Relaxed surfaces of SrPr2Sc2O7 (Cmc21)

Miller indices refer to the conventional cell with roughly a = 20.5 Å, b = 5.8 Å, c = 5.7 Å. A slab's termination, or an adsorbate's site, needn't be the most stable one. Unless it was free, the lattice is the bulk crystal's, which may come from another functional.

A (100) slab (28 O, 8 Pr, 8 Sc and 4 Sr atoms), relaxed in r2SCAN+rVV10 with the first 22 atoms held:
48
Lattice="5.6714 0 0 0 5.7988 0 0 0 33.9893" pbc="T T F"
Pr 1.347 1.576 12.337
Pr 4.183 4.223 12.337
O 2.78 0.038 13.559
O 5.616 5.761 13.559
Sc 4.23 1.394 14.077
Sc 1.394 4.405 14.077
O 2.828 2.909 14.18
O 5.664 2.89 14.18
O 4.23 0.988 16.056
Sr 1.423 1.551 16.056
Sr 4.259 4.248 16.056
O 1.394 4.811 16.056
O 2.828 2.909 17.933
O 5.664 2.89 17.933
Sc 4.23 1.394 18.036
Sc 1.394 4.405 18.036
O 2.78 0.038 18.554
O 5.616 5.761 18.554
Pr 1.347 1.576 19.775
Pr 4.183 4.223 19.775
O 4.349 1.894 20.263
O 1.513 3.904 20.263
O 0.002 0.005 7.983
Sc 1.424 1.436 8.036
Sc 4.26 4.363 8.036
O 2.838 5.794 7.983
O 0.007 2.899 8.32
O 2.842 2.9 8.32
Pr 4.259 1.358 9.557
Pr 1.423 4.441 9.557
O 1.432 1.087 10.082
O 4.268 4.712 10.082
O 4.354 1.883 11.845
O 1.519 3.916 11.845
O 1.581 1.011 22.012
O 4.416 4.787 22.012
Pr 4.135 1.33 22.496
Pr 1.299 4.469 22.496
O 5.529 2.769 23.832
O 2.694 3.03 23.832
Sc 1.41 1.472 24.324
Sc 4.246 4.327 24.324
O 2.948 0.117 24.352
O 0.112 5.682 24.352
Sr 4.409 1.552 26.102
Sr 1.573 4.246 26.102
O 1.265 1.84 26.278
O 4.1 3.959 26.278

A (100) slab (28 O, 8 Pr, 8 Sc and 4 Sr atoms), relaxed in r2SCAN+rVV10:
48
Lattice="5.6714 0 0 0 5.7988 0 0 0 34.125" pbc="T T F"
O 1.643 0.963 7.829
O 4.479 4.836 7.829
Pr 3.968 1.258 8.189
Pr 1.132 4.541 8.189
O 5.379 2.635 9.5
O 2.544 3.164 9.5
Sc 1.365 1.516 9.976
Sc 4.201 4.283 9.976
O 3.13 0.292 10.121
O 0.294 5.507 10.121
Sr 4.342 1.394 11.999
O 1.319 1.88 11.967
O 4.154 3.919 11.967
Sr 1.506 4.405 11.999
O 2.852 0.025 13.879
O 0.016 5.774 13.879
Sc 1.407 1.496 13.959
Sc 4.243 4.302 13.959
O 2.786 2.939 14.457
O 5.622 2.859 14.457
Pr 4.198 1.325 15.7
Pr 1.362 4.474 15.7
O 1.498 1.016 16.188
O 4.334 4.783 16.188
O 4.334 1.884 17.937
O 1.498 3.915 17.937
Pr 1.362 1.575 18.425
Pr 4.198 4.224 18.425
O 2.786 0.04 19.668
O 5.622 5.759 19.668
Sc 4.243 1.403 20.166
O 0.016 2.874 20.246
O 2.852 2.924 20.246
Sc 1.407 4.396 20.166
Sr 1.506 1.506 22.126
Sr 4.342 4.293 22.126
O 4.154 1.02 22.158
O 1.319 4.779 22.158
O 0.294 2.607 24.004
O 3.13 3.192 24.004
Sc 4.201 1.383 24.149
Sc 1.365 4.415 24.149
O 2.544 0.264 24.625
O 5.379 5.535 24.625
Pr 1.132 1.642 25.936
Pr 3.968 4.157 25.936
O 4.479 1.936 26.296
O 1.643 3.862 26.296

A (100) slab (42 O, 12 Pr, 12 Sc and 6 Sr atoms), relaxed in r2SCAN+rVV10 with the first 30 atoms held:
72
Lattice="5.6714 0 0 0 5.7988 0 0 0 44.142" pbc="T T F"
O 4.23 0.988 16.056
Sr 1.423 1.551 16.056
Sr 4.259 4.248 16.056
O 1.394 4.811 16.056
O 2.828 2.909 17.933
O 5.664 2.89 17.933
Sc 4.23 1.394 18.036
Sc 1.394 4.405 18.036
O 2.78 0.038 18.554
O 5.616 5.761 18.554
Pr 1.347 1.576 19.775
Pr 4.183 4.223 19.775
O 4.349 1.894 20.263
O 1.513 3.904 20.263
O 1.513 1.005 22.003
O 4.349 4.794 22.003
Pr 4.183 1.323 22.49
Pr 1.347 4.476 22.49
O 2.78 2.937 23.712
O 5.616 2.861 23.712
Sc 1.394 1.506 24.23
Sc 4.23 4.293 24.23
O 2.828 0.01 24.333
O 5.664 5.789 24.333
Sr 4.259 1.348 26.209
O 1.394 1.912 26.209
O 4.23 3.887 26.209
Sr 1.423 4.45 26.209
O 2.828 0.01 28.086
O 5.664 5.789 28.086
O 5.668 0.007 7.988
Sc 1.421 1.438 8.04
Sc 4.257 4.361 8.04
O 2.832 5.792 7.988
O 0.003 2.899 8.322
O 2.839 2.899 8.322
Pr 4.256 1.355 9.56
Pr 1.42 4.444 9.56
O 1.432 1.091 10.086
O 4.267 4.708 10.086
O 4.368 1.88 11.847
O 1.533 3.919 11.847
Pr 1.332 1.591 12.343
Pr 4.168 4.208 12.343
O 2.767 0.051 13.563
O 5.602 5.747 13.563
Sc 4.228 1.388 14.073
Sc 1.392 4.411 14.073
O 0.006 2.876 14.175
O 2.842 2.922 14.175
Sc 1.4 1.504 28.189
Sc 4.235 4.295 28.189
O 2.796 2.925 28.708
O 5.631 2.874 28.708
Pr 4.208 1.327 29.931
Pr 1.372 4.471 29.931
O 1.474 1.006 30.412
O 4.31 4.793 30.412
O 4.415 1.889 32.168
O 1.579 3.91 32.168
Pr 1.3 1.568 32.649
Pr 4.135 4.231 32.649
O 2.694 0.133 33.985
O 5.53 5.666 33.985
Sc 4.249 1.428 34.479
O 0.123 2.775 34.51
O 2.958 3.024 34.51
Sc 1.413 4.371 34.479
Sr 1.576 1.348 36.257
Sr 4.412 4.451 36.257
O 4.1 1.059 36.432
O 1.265 4.74 36.432
